Relaxed structures from a DFT study of Si substituting for Co at the coincidence interface of B20 CoSi(001) with bcc Ta(110)

They can include metastable forms and reference structures, such as a clean host or a free molecule. Learned potentials proposed many of the starting structures, and made any amorphous part.

A periodic cell (Co71Si73Ta60), relaxed in r2SCAN with the first 39 atoms held:
204
Lattice="8.7644 0 0 -4.3822 13.1466 0 -0.8282 -0.6811 22.8936" pbc="T T T"
Ta 6.814 1.23 19.333
Ta 3.39 11.872 19.344
Ta 4.036 1.223 19.433
Ta 3.067 3.836 19.439
Ta -1.591 9.248 19.395
Ta 0.177 3.867 19.543
Ta 2.211 6.533 19.49
Ta -0.606 6.578 19.518
Ta 4.35 9.303 19.473
Ta -2.513 11.923 19.539
Ta 1.364 9.167 19.638
Ta 0.454 11.748 19.551
Ta 1.081 1.313 19.651
Ta 6.048 3.891 19.733
Ta 5.11 6.6 19.804
Co 3.717 -0.098 21.542
Co -0.499 -0.012 21.451
Si -1.279 2.252 21.52
Si 2.817 10.682 21.502
Si -1.36 10.786 21.539
Si 2.891 2.192 21.569
Co 3.928 4.419 21.622
Co 3.657 8.494 21.63
Co -0.564 8.584 21.593
Co -0.596 4.449 21.699
Si 6.008 -0.083 21.807
Si -1.608 6.481 21.771
Si 2.978 6.429 21.852
Si -2.849 8.643 21.866
Si 1.578 -0.127 22.225
Co 5.139 2.089 22.169
Si 1.641 4.307 22.166
Co -3.723 10.828 22.197
Co 0.769 2.182 22.435
Si 5.997 4.259 22.443
Co 0.708 6.452 22.447
Si 1.542 8.58 22.363
Co 0.722 10.879 22.38
Co 5.092 6.525 22.614
Co 8.11 1.847 0.705
Co -0.676 10.578 0.743
Si -4.159 12.856 0.735
Co 3.765 1.865 0.764
Co 3.748 10.611 0.785
Si 0.238 12.843 0.823
Si 0.242 4.087 0.906
Si 4.657 4.053 0.856
Co -0.647 6.239 0.949
Co 3.74 6.158 0.937
Si 0.211 8.457 0.899
Si 4.613 8.472 0.973
Si 6 1.864 1.55
Si 1.603 1.878 1.617
Si -2.79 10.65 1.572
Si 1.588 10.661 1.63
Co -1.923 12.787 1.642
Co 6.847 4 1.74
Si 1.598 6.246 1.705
Co 2.496 12.791 1.685
Co 2.501 4.003 1.751
Si 5.984 6.255 1.774
Co -1.895 8.415 1.804
Co 2.456 8.403 1.754
Co 0.287 0.569 2.933
Co 4.672 0.573 2.95
Si -0.583 2.684 3.027
Si 3.811 2.692 3.046
Co 0.293 4.923 3.045
Co 4.671 4.909 3.046
Co 0.283 9.351 3.002
Co 4.666 9.356 3.023
Si -0.598 11.486 2.989
Si 3.799 11.493 3.006
Si -0.584 7.093 3.106
Si 3.784 7.078 3.095
Si 2.434 0.524 3.815
Si 6.817 0.53 3.82
Co 1.559 2.737 3.905
Co 5.942 2.739 3.913
Si 2.434 4.868 3.899
Si 6.812 4.862 3.899
Co 1.562 7.12 3.94
Si -1.963 9.292 3.867
Si 2.416 9.287 3.857
Co -2.829 11.541 3.866
Co 1.547 11.539 3.872
Co 5.925 7.122 3.954
Co -0.626 10.62 5.139
Co 3.742 10.615 5.145
Co -0.632 1.836 5.191
Co 3.748 1.838 5.197
Co -0.647 6.198 5.197
Co 3.747 6.194 5.22
Si 0.232 8.444 5.225
Si 4.61 8.455 5.23
Si -4.14 12.857 5.204
Si 0.249 12.87 5.205
Si 0.241 4.049 5.254
Si 4.621 4.049 5.291
Si -2.773 10.646 5.977
Si 1.609 10.657 6.002
Si 1.612 1.892 6.071
Si 5.997 1.893 6.073
Co 6.866 4.012 6.141
Si 5.98 6.242 6.087
Si 1.621 6.256 6.079
Co -1.903 8.374 6.065
Co 2.482 8.401 6.081
Co -1.899 12.819 6.057
Co 2.484 12.808 6.066
Co 2.479 3.992 6.173
Co 0.294 4.953 7.332
Co 0.318 9.314 7.311
Co 4.679 9.339 7.313
Si -0.557 11.496 7.328
Co 0.307 0.572 7.359
Co 4.664 0.586 7.385
Co 4.685 4.939 7.427
Si 3.812 7.105 7.448
Si 3.784 11.456 7.393
Si -0.55 2.745 7.518
Si -0.616 7.021 7.487
Si 3.791 2.708 7.559
Si -1.942 9.219 8.143
Co -2.819 11.481 8.137
Si 2.468 0.509 8.239
Si 6.816 0.521 8.211
Si 2.47 9.294 8.185
Co 1.565 11.541 8.202
Co 5.961 2.75 8.338
Si 2.369 4.889 8.336
Si -1.884 4.973 8.293
Co 1.56 7.117 8.306
Co 5.912 7.154 8.338
Co 1.557 2.746 8.427
Co -0.616 10.568 9.368
Co -0.584 1.725 9.6
Co 3.789 6.222 9.564
Si 0.305 8.483 9.605
Co 3.785 10.533 9.606
Si -4.125 12.721 9.559
Co 3.769 1.763 9.794
Si 4.676 4.018 9.793
Si 0.262 12.784 9.816
Si 4.678 8.453 10.179
Si -2.698 10.495 10.153
Si 1.442 10.611 10.269
Co -1.96 12.549 10.288
Si 6.11 1.775 10.437
Co -1.85 4.135 10.418
Co -1.733 8.359 10.381
Co 2.389 8.531 10.362
Co 2.533 12.658 10.367
Si 1.554 1.516 10.47
Si 0.393 3.699 10.49
Si 5.814 6.21 10.48
Co 2.582 4.103 10.551
Si 1.853 6.369 10.561
Si -0.603 6.22 10.737
Ta -0.619 10.546 12.192
Ta 0.031 -0.067 12.295
Ta 4.077 5.285 12.413
Ta 2.982 0.124 12.473
Ta 5.813 0.059 12.481
Ta -0.889 2.539 12.506
Ta 4.889 2.753 12.473
Ta 0.379 7.941 12.463
Ta -3.503 10.386 12.503
Ta 2.461 10.51 12.507
Ta 2.033 2.714 12.643
Ta -2.603 7.779 12.629
Ta 3.29 7.844 12.555
Ta 1.094 5.262 12.707
Ta -1.768 5.177 12.768
Ta 0.44 11.789 14.74
Ta 1.022 1.272 14.795
Ta 3.973 1.305 14.813
Ta 6.866 1.309 14.819
Ta -1.539 9.231 14.8
Ta 1.363 9.191 14.812
Ta -2.458 11.821 14.77
Ta 3.391 11.841 14.771
Ta 0.123 3.913 14.941
Ta 5.961 3.92 14.947
Ta 3.096 3.961 14.921
Ta 2.202 6.578 14.937
Ta 5.101 6.553 14.925
Ta 4.284 9.203 14.866
Ta -0.699 6.597 14.966
Ta 0.054 -0.005 17.11
Ta 2.941 -0.04 17.115
Ta 5.831 -0.036 17.073
Ta -3.445 10.519 17.139
Ta -0.536 10.532 17.106
Ta 2.359 10.489 17.142
Ta -0.873 2.593 17.163
Ta 2.039 2.576 17.184
Ta 4.982 2.635 17.216
Ta 1.181 5.254 17.218
Ta -2.611 7.85 17.216
Ta 0.334 7.92 17.22
Ta 3.254 7.886 17.216
Ta -1.738 5.223 17.304
Ta 4.14 5.282 17.283

A periodic cell (Co71Si73Ta60), relaxed in r2SCAN with the first 39 atoms held:
204
Lattice="8.7644 0 0 -4.3822 13.1466 0 -0.8282 -0.6811 22.8936" pbc="T T T"
Ta 6.814 1.23 19.333
Ta 3.39 11.872 19.344
Ta 4.036 1.223 19.433
Ta 3.067 3.836 19.439
Ta -1.591 9.248 19.395
Ta 0.177 3.867 19.543
Ta 2.211 6.533 19.49
Ta -0.606 6.578 19.518
Ta 4.35 9.303 19.473
Ta -2.513 11.923 19.539
Ta 1.364 9.167 19.638
Ta 0.454 11.748 19.551
Ta 1.081 1.313 19.651
Ta 6.048 3.891 19.733
Ta 5.11 6.6 19.804
Co 3.717 -0.098 21.542
Co -0.499 -0.012 21.451
Si -1.279 2.252 21.52
Si 2.817 10.682 21.502
Si -1.36 10.786 21.539
Si 2.891 2.192 21.569
Co 3.928 4.419 21.622
Co 3.657 8.494 21.63
Co -0.564 8.584 21.593
Co -0.596 4.449 21.699
Si 6.008 -0.083 21.807
Si -1.608 6.481 21.771
Si 2.978 6.429 21.852
Si -2.849 8.643 21.866
Si 1.578 -0.127 22.225
Co 5.139 2.089 22.169
Si 1.641 4.307 22.166
Co -3.723 10.828 22.197
Co 0.769 2.182 22.435
Si 5.997 4.259 22.443
Co 0.708 6.452 22.447
Si 1.542 8.58 22.363
Co 0.722 10.879 22.38
Co 5.092 6.525 22.614
Co 8.111 1.849 0.709
Co -0.676 10.578 0.747
Si -4.159 12.857 0.737
Co 3.765 1.865 0.768
Co 3.748 10.611 0.788
Si 0.238 12.843 0.825
Si 0.244 4.089 0.91
Si 4.657 4.054 0.86
Co 3.74 6.158 0.941
Si 0.21 8.456 0.902
Co -0.647 6.239 0.954
Si 4.612 8.472 0.976
Si 1.603 1.881 1.621
Si 6.001 1.865 1.552
Si -2.79 10.649 1.575
Si 1.587 10.66 1.633
Co -1.924 12.789 1.648
Co 6.848 4.003 1.746
Si 1.597 6.246 1.712
Co 2.495 12.792 1.689
Co 2.5 4.005 1.759
Si 5.983 6.256 1.778
Co -1.895 8.412 1.812
Co 2.455 8.402 1.76
Co 0.286 0.572 2.94
Co 4.672 0.576 2.955
Si -0.58 2.688 3.035
Co 0.281 9.35 3.01
Co 4.665 9.355 3.029
Si -0.599 11.486 2.994
Si 3.798 11.494 3.009
Si 3.812 2.693 3.052
Co 0.293 4.925 3.058
Co 4.67 4.911 3.055
Si -0.584 7.091 3.12
Si 3.782 7.078 3.105
Si 2.435 0.528 3.82
Si 6.817 0.532 3.824
Co 1.559 2.743 3.918
Co 5.945 2.742 3.921
Si 2.436 4.872 3.909
Si 6.817 4.868 3.906
Si -1.964 9.29 3.875
Si 2.413 9.284 3.865
Co -2.829 11.542 3.871
Co 1.544 11.539 3.879
Co 1.56 7.117 3.956
Co 5.927 7.12 3.962
Co -0.628 10.618 5.148
Co 3.734 10.618 5.146
Co -0.628 1.841 5.207
Co 3.752 1.842 5.208
Co -0.637 6.195 5.229
Co 3.751 6.197 5.242
Si 0.234 8.449 5.238
Si 4.607 8.457 5.236
Si -4.142 12.857 5.207
Si 0.246 12.87 5.211
Si 0.254 4.057 5.282
Si 4.618 4.051 5.294
Si -2.778 10.648 5.978
Si 1.602 10.65 6.011
Si 1.617 1.893 6.082
Si 5.997 1.89 6.074
Co 6.866 4.003 6.145
Si 1.619 6.249 6.1
Si 5.974 6.249 6.089
Co -1.903 8.372 6.085
Co 2.483 8.395 6.095
Co -1.899 12.828 6.061
Co 2.477 12.808 6.068
Co 2.482 4.003 6.187
Co 0.308 9.31 7.335
Co 4.675 9.344 7.314
Si -0.565 11.497 7.332
Co 0.291 0.57 7.368
Co 4.68 0.601 7.396
Co 0.303 4.948 7.419
Si 3.768 11.447 7.392
Si -0.539 2.728 7.503
Co 4.682 4.927 7.452
Si -0.578 7.065 7.5
Si 3.833 7.118 7.488
Si 3.787 2.695 7.56
Co -2.833 11.503 8.123
Si 2.455 0.509 8.249
Si 6.828 0.498 8.214
Si -1.897 4.983 8.191
Si -1.959 9.234 8.155
Si 2.458 9.276 8.2
Co 1.546 11.535 8.21
Co 1.56 7.109 8.323
Co 1.559 2.747 8.436
Si 2.41 4.891 8.35
Co 5.969 7.132 8.357
Co 5.982 2.807 8.453
Co -0.643 10.579 9.376
Co -0.644 1.784 9.626
Co 3.788 6.255 9.62
Co 3.738 10.535 9.605
Si -4.158 12.727 9.553
Si 4.547 4.06 9.723
Si 0.219 8.422 9.655
Co 3.745 1.735 9.786
Co -0.681 5.963 9.879
Si 0.2 12.717 9.87
Si -2.763 10.525 10.115
Si 0.439 3.917 10.309
Si 1.413 10.567 10.262
Co -2.021 12.56 10.312
Si 6.01 1.528 10.449
Si 6.852 3.821 10.413
Co 2.349 8.509 10.359
Si 4.608 8.517 10.382
Co 2.516 12.614 10.37
Si 1.5 1.561 10.478
Si 1.734 6.344 10.519
Si 5.88 6.372 10.527
Co -1.835 8.506 10.452
Co 2.598 4.055 10.595
Ta -0.613 10.526 12.208
Ta 0.032 -0.065 12.291
Ta -0.848 2.565 12.437
Ta 4.922 2.726 12.44
Ta 4.109 5.277 12.386
Ta 0.315 7.858 12.36
Ta 2.997 0.116 12.476
Ta -3.493 10.427 12.505
Ta 2.463 10.461 12.495
Ta 5.825 -0.008 12.556
Ta 2.067 2.707 12.648
Ta -1.689 5.214 12.575
Ta 3.23 7.809 12.579
Ta 1.082 5.22 12.665
Ta -2.648 7.823 12.693
Ta 1.033 1.278 14.795
Ta 3.99 1.309 14.811
Ta 6.881 1.325 14.806
Ta -1.537 9.225 14.824
Ta 1.35 9.155 14.797
Ta -2.457 11.825 14.778
Ta 0.443 11.767 14.77
Ta 3.392 11.839 14.769
Ta 0.121 3.916 14.906
Ta 5.99 3.941 14.874
Ta 3.118 3.964 14.896
Ta 5.11 6.533 14.917
Ta -0.706 6.578 14.893
Ta 2.188 6.558 14.927
Ta 4.261 9.194 14.88
Ta 0.058 0.005 17.11
Ta 2.946 -0.039 17.117
Ta 5.835 -0.03 17.084
Ta -3.449 10.517 17.139
Ta -0.533 10.523 17.11
Ta 2.361 10.481 17.14
Ta -0.871 2.597 17.151
Ta 2.049 2.579 17.176
Ta 4.996 2.642 17.201
Ta 1.18 5.251 17.201
Ta -2.613 7.841 17.218
Ta 0.324 7.902 17.205
Ta 3.244 7.879 17.221
Ta -1.73 5.216 17.271
Ta 4.145 5.28 17.268

A periodic cell (Co71Si73Ta60), relaxed in r2SCAN with the first 39 atoms held:
204
Lattice="8.7644 0 0 -4.3822 13.1466 0 -0.8282 -0.6811 22.8936" pbc="T T T"
Ta 6.814 1.23 19.333
Ta 3.39 11.872 19.344
Ta 4.036 1.223 19.433
Ta 3.067 3.836 19.439
Ta -1.591 9.248 19.395
Ta 0.177 3.867 19.543
Ta 2.211 6.533 19.49
Ta -0.606 6.578 19.518
Ta 4.35 9.303 19.473
Ta -2.513 11.923 19.539
Ta 1.364 9.167 19.638
Ta 0.454 11.748 19.551
Ta 1.081 1.313 19.651
Ta 6.048 3.891 19.733
Ta 5.11 6.6 19.804
Co 3.717 -0.098 21.542
Co -0.499 -0.012 21.451
Si -1.279 2.252 21.52
Si 2.817 10.682 21.502
Si -1.36 10.786 21.539
Si 2.891 2.192 21.569
Co 3.928 4.419 21.622
Co 3.657 8.494 21.63
Co -0.564 8.584 21.593
Co -0.596 4.449 21.699
Si 6.008 -0.083 21.807
Si -1.608 6.481 21.771
Si 2.978 6.429 21.852
Si -2.849 8.643 21.866
Si 1.578 -0.127 22.225
Co 5.139 2.089 22.169
Si 1.641 4.307 22.166
Co -3.723 10.828 22.197
Co 0.769 2.182 22.435
Si 5.997 4.259 22.443
Co 0.708 6.452 22.447
Si 1.542 8.58 22.363
Co 0.722 10.879 22.38
Co 5.092 6.525 22.614
Co 8.11 1.855 0.711
Co -0.672 10.58 0.745
Si -4.162 12.862 0.733
Co 3.764 1.871 0.768
Co 3.75 10.611 0.788
Si 0.24 12.85 0.82
Si 0.243 4.093 0.912
Si 4.657 4.06 0.861
Co 3.741 6.164 0.945
Si 0.215 8.457 0.9
Co -0.645 6.241 0.956
Si 4.613 8.473 0.978
Si 1.6 1.889 1.619
Si 5.998 1.875 1.551
Si -2.789 10.65 1.562
Si 1.59 10.662 1.629
Co -1.925 12.797 1.639
Si 1.599 6.251 1.714
Co 2.492 12.8 1.685
Co 2.497 4.014 1.762
Co 6.846 4.012 1.751
Si 5.984 6.26 1.782
Co -1.893 8.412 1.803
Co 2.458 8.404 1.764
Co 0.277 0.58 2.939
Co 4.665 0.584 2.95
Si -0.586 2.699 3.037
Co 0.291 9.347 3.01
Co 4.675 9.362 3.037
Si -0.587 11.492 2.971
Si 3.793 11.499 2.998
Si 3.807 2.707 3.051
Co 0.291 4.932 3.063
Co 4.669 4.921 3.062
Si -0.58 7.091 3.122
Si 3.789 7.087 3.113
Si 2.422 0.543 3.803
Si 6.812 0.545 3.816
Si -1.937 9.279 3.849
Co -2.825 11.57 3.836
Co 1.547 2.754 3.919
Co 5.939 2.755 3.925
Si 2.437 4.886 3.914
Si 6.816 4.881 3.917
Si 2.427 9.287 3.869
Co 1.552 11.541 3.868
Co 1.566 7.13 3.967
Co 5.932 7.127 3.976
Co -0.602 10.636 5.125
Co -0.627 1.849 5.213
Co 3.705 1.835 5.194
Co -0.636 6.211 5.246
Si 0.239 8.449 5.246
Co 3.744 10.634 5.153
Si -4.16 12.86 5.195
Si 0.239 12.891 5.175
Si 0.242 4.073 5.292
Si 4.617 4.07 5.298
Co 3.752 6.219 5.258
Si 4.615 8.463 5.267
Si -2.768 10.589 5.825
Si 1.618 10.64 5.998
Si 1.581 1.909 6.083
Si 5.991 1.908 6.062
Si 1.618 6.263 6.112
Si 5.987 6.251 6.123
Co -1.911 8.39 6.093
Co 2.515 8.422 6.133
Co 2.448 12.823 6.051
Co 2.475 4.02 6.175
Co 6.858 4.032 6.165
Co -1.924 12.75 6.164
Co 4.655 0.617 7.333
Co 0.321 9.301 7.347
Si -0.407 11.507 7.262
Co 0.306 0.493 7.383
Co 0.296 4.954 7.435
Co 4.796 9.543 7.384
Si 3.652 11.489 7.425
Si -0.569 2.734 7.496
Si 3.789 2.742 7.543
Co 4.684 4.947 7.46
Si -0.591 7.033 7.522
Si 3.831 7.124 7.509
Si -2.757 11.597 8.072
Si 6.766 0.519 8.231
Si 2.521 0.722 8.229
Si -1.891 9.131 8.21
Si 2.475 9.293 8.236
Co 1.546 11.545 8.248
Co 5.915 2.72 8.337
Si 2.417 4.907 8.349
Co 1.576 7.126 8.32
Co 1.535 2.784 8.41
Si -1.919 4.887 8.354
Co 5.936 7.136 8.384
Co -0.697 10.616 9.314
Co -0.654 1.79 9.58
Co 3.78 6.251 9.636
Co 3.763 10.559 9.648
Si -4.258 12.791 9.594
Si 0.228 8.429 9.667
Si 4.605 4.028 9.791
Co -0.607 6.143 9.848
Co 3.719 1.772 9.879
Co -2.086 12.597 10.102
Si 0.165 12.721 10.127
Si 0.264 3.987 10.266
Si 4.629 8.46 10.32
Si -2.76 10.539 10.276
Si 1.391 10.57 10.273
Si 6.033 1.709 10.434
Co 2.357 8.523 10.375
Co 2.463 12.647 10.393
Si 1.448 1.614 10.462
Co 6.728 3.936 10.478
Si 5.928 6.219 10.49
Si 1.72 6.344 10.512
Co -1.832 8.514 10.471
Co 2.536 4.066 10.562
Ta -0.617 10.553 12.186
Ta 0.045 -0.098 12.296
Ta 2.976 0.095 12.429
Ta -0.836 2.524 12.437
Ta 4.141 5.255 12.375
Ta 0.322 7.852 12.37
Ta 5.813 0.059 12.545
Ta 4.939 2.743 12.499
Ta 2.426 10.468 12.51
Ta 2.081 2.69 12.639
Ta -1.641 5.173 12.59
Ta 3.231 7.786 12.568
Ta -3.544 10.332 12.592
Ta 1.131 5.21 12.673
Ta -2.635 7.747 12.662
Ta 1.033 1.266 14.786
Ta 3.986 1.288 14.811
Ta 6.888 1.312 14.825
Ta -1.545 9.21 14.818
Ta 1.341 9.152 14.798
Ta -2.462 11.814 14.77
Ta 0.432 11.761 14.758
Ta 3.379 11.823 14.777
Ta 0.148 3.901 14.909
Ta 3.131 3.95 14.903
Ta 6.015 3.924 14.903
Ta 5.122 6.515 14.918
Ta -0.694 6.566 14.883
Ta 2.199 6.552 14.93
Ta 4.256 9.167 14.888
Ta 0.057 -0.001 17.111
Ta 2.944 -0.048 17.117
Ta 5.835 -0.04 17.081
Ta -3.448 10.511 17.144
Ta -0.54 10.517 17.111
Ta 2.353 10.476 17.148
Ta -0.865 2.593 17.154
Ta 2.054 2.571 17.175
Ta 4.997 2.633 17.206
Ta 1.188 5.245 17.202
Ta -2.611 7.837 17.212
Ta 0.322 7.901 17.201
Ta 3.244 7.874 17.22
Ta -1.722 5.213 17.273
Ta 4.152 5.275 17.272

A slab (Co71Si73Ta60, net moment 1.2 μB), relaxed in r2SCAN with the first 39 atoms held:
204
Lattice="8.7644 0 0 -4.3822 13.1466 0 0 0 33.8" pbc="T T F"
Ta 6.814 1.23 13.277
Ta -1.591 9.248 13.339
Ta 3.39 11.872 13.288
Ta 4.036 1.223 13.378
Ta 3.067 3.836 13.383
Ta 2.211 6.533 13.435
Ta 4.35 9.303 13.417
Ta 0.177 3.867 13.487
Ta -0.606 6.578 13.462
Ta 0.454 11.748 13.495
Ta -2.513 11.923 13.483
Ta 1.081 1.313 13.595
Ta 1.364 9.167 13.582
Ta 6.048 3.891 13.677
Ta 5.11 6.6 13.748
Si 2.817 10.682 15.446
Co 3.883 13.135 15.395
Si 2.891 2.192 15.513
Si 7.485 2.252 15.464
Co -0.564 8.584 15.537
Si -1.36 10.786 15.483
Co -0.665 13.049 15.486
Co -0.596 4.449 15.643
Co 3.928 4.419 15.566
Co 3.657 8.494 15.574
Si -1.608 6.481 15.715
Si 2.978 6.429 15.796
Si -2.849 8.643 15.81
Si 1.626 13.064 15.751
Co 5.139 2.089 16.113
Si 1.641 4.307 16.11
Co 5.041 10.828 16.141
Si -2.804 13.02 16.169
Si 1.542 8.58 16.307
Co 0.722 10.879 16.324
Co 0.769 2.182 16.38
Si 5.997 4.259 16.387
Co 0.708 6.452 16.391
Co 5.092 6.525 16.558
Ta -0.846 2.618 6.53
Ta 2.089 2.629 6.533
Ta 5 2.623 6.531
Ta 1.207 5.245 6.548
Ta 0.322 7.849 6.54
Ta -2.589 7.856 6.545
Ta 3.244 7.857 6.549
Ta -3.473 10.48 6.513
Ta -0.552 10.477 6.516
Ta 2.38 10.5 6.518
Ta -4.352 13.118 6.504
Ta -1.419 13.131 6.51
Ta 1.497 13.141 6.5
Ta -1.716 5.246 6.554
Ta 4.13 5.24 6.558
Ta 1.063 1.302 8.744
Ta 6.898 1.306 8.749
Ta -2.45 11.814 8.743
Ta 0.468 11.802 8.738
Ta 3.978 1.3 8.765
Ta 0.182 3.928 8.794
Ta 3.11 3.935 8.812
Ta 6.023 3.94 8.811
Ta -0.698 6.549 8.825
Ta 5.152 6.55 8.82
Ta 2.227 6.555 8.811
Ta -1.571 9.176 8.78
Ta 1.354 9.173 8.77
Ta 4.276 9.165 8.78
Ta 3.396 11.804 8.751
Ta 1.461 13.112 11.041
Ta 0.066 0.011 11.067
Ta -0.854 2.618 11.086
Ta 2.064 2.586 11.112
Ta 5.007 2.639 11.148
Ta 1.203 5.245 11.127
Ta 3.254 7.87 11.148
Ta -3.452 10.501 11.089
Ta -0.535 10.509 11.072
Ta 2.36 10.469 11.108
Ta -1.434 13.107 11.076
Ta -1.719 5.216 11.205
Ta 4.151 5.276 11.195
Ta 6.152 7.824 11.152
Ta 0.335 7.882 11.151
Co 7.273 1.153 17.548
Co 2.926 1.187 17.607
Co -1.519 9.895 17.592
Co 2.904 9.938 17.633
Si 3.777 12.17 17.578
Si -0.595 3.413 17.743
Si 3.826 3.376 17.693
Si -0.619 7.78 17.744
Si -0.609 12.159 17.662
Co 2.901 5.479 17.78
Co -1.491 5.571 17.794
Si 3.768 7.795 17.814
Si 5.159 1.188 18.397
Si 5.133 9.98 18.428
Si 0.765 1.192 18.46
Si 0.744 9.975 18.482
Co -2.762 12.105 18.498
Co 1.662 12.101 18.536
Co 1.666 3.324 18.592
Co 6.014 3.324 18.583
Si 0.757 5.582 18.551
Si 5.144 5.581 18.622
Co 1.617 7.735 18.611
Co 6.026 7.739 18.66
Co -0.544 13.032 19.797
Co 3.819 13.033 19.78
Si 2.971 2.006 19.887
Si 7.339 2.006 19.871
Co 3.826 4.236 19.882
Co -0.547 4.251 19.884
Si 2.943 6.41 19.946
Co -0.57 8.681 19.86
Co 3.833 8.68 19.88
Si -1.444 10.806 19.858
Si 2.959 10.808 19.879
Si -1.423 6.423 19.963
Co 0.711 2.055 20.743
Si 1.594 4.203 20.73
Si 5.975 4.198 20.74
Si -2.807 8.625 20.747
Si 1.575 8.616 20.728
Co 0.705 10.854 20.739
Co 5.095 10.863 20.747
Si -2.792 12.983 20.671
Si 1.591 12.988 20.682
Co 5.105 2.06 20.753
Co 0.715 6.463 20.793
Co 5.082 6.464 20.808
Co 2.909 1.147 22.033
Co 7.299 1.149 22.038
Co -1.477 9.945 22.038
Co 2.903 9.938 22.037
Si -0.609 3.379 22.092
Si 3.784 3.381 22.102
Co -1.483 5.537 22.065
Co 2.904 5.53 22.072
Si -0.611 7.796 22.104
Si 3.768 7.789 22.114
Si -0.603 12.169 22.073
Si 3.78 12.171 22.082
Si 0.77 1.201 22.901
Si 5.155 1.198 22.892
Si 0.755 5.593 22.903
Si 5.144 5.583 22.931
Si 0.76 9.983 22.894
Si 5.144 9.981 22.898
Co 1.629 3.331 22.955
Co 6.016 3.34 22.972
Co 1.629 7.739 22.971
Co 6.012 7.738 22.976
Co -2.746 12.124 22.952
Co 1.635 12.122 22.953
Co -0.557 4.267 24.236
Co -0.544 8.666 24.243
Co 3.839 8.659 24.247
Co -0.544 13.048 24.238
Si 2.957 2.029 24.302
Si 7.346 2.021 24.306
Co 3.832 4.264 24.262
Si -1.437 6.422 24.316
Si 2.954 6.428 24.329
Si -1.432 10.807 24.295
Si 2.951 10.806 24.297
Co 3.859 13.047 24.251
Si 1.578 4.262 25.021
Co 5.1 2.041 25.136
Si 5.976 4.218 25.114
Co 0.702 6.45 25.134
Si -2.802 8.591 25.124
Si 1.581 8.607 25.111
Co 0.701 10.833 25.12
Co 5.087 10.819 25.12
Si -2.78 12.975 25.115
Si 1.586 12.976 25.122
Co 0.738 2.125 25.214
Co 5.085 6.43 25.159
Co 7.324 1.124 26.432
Co 2.906 1.171 26.442
Co 2.843 5.447 26.442
Co -1.429 5.51 26.44
Co -1.447 9.901 26.397
Co 2.937 9.886 26.403
Si -0.646 3.371 26.585
Si 3.904 3.402 26.587
Si 3.82 7.734 26.697
Si -0.565 7.795 26.673
Si -0.569 12.138 26.676
Si 3.789 12.063 26.652
Co -2.761 12.031 27.219
Co 1.61 12.071 27.246
Si 0.682 0.935 27.328
Si 5.173 1.126 27.32
Co 5.996 3.303 27.268
Si 5.174 5.526 27.336
Si 0.709 5.684 27.335
Co 1.639 7.738 27.253
Co 6.005 7.686 27.254
Si 0.785 9.918 27.284
Si 5.172 9.879 27.28
Si 1.684 3.152 27.353
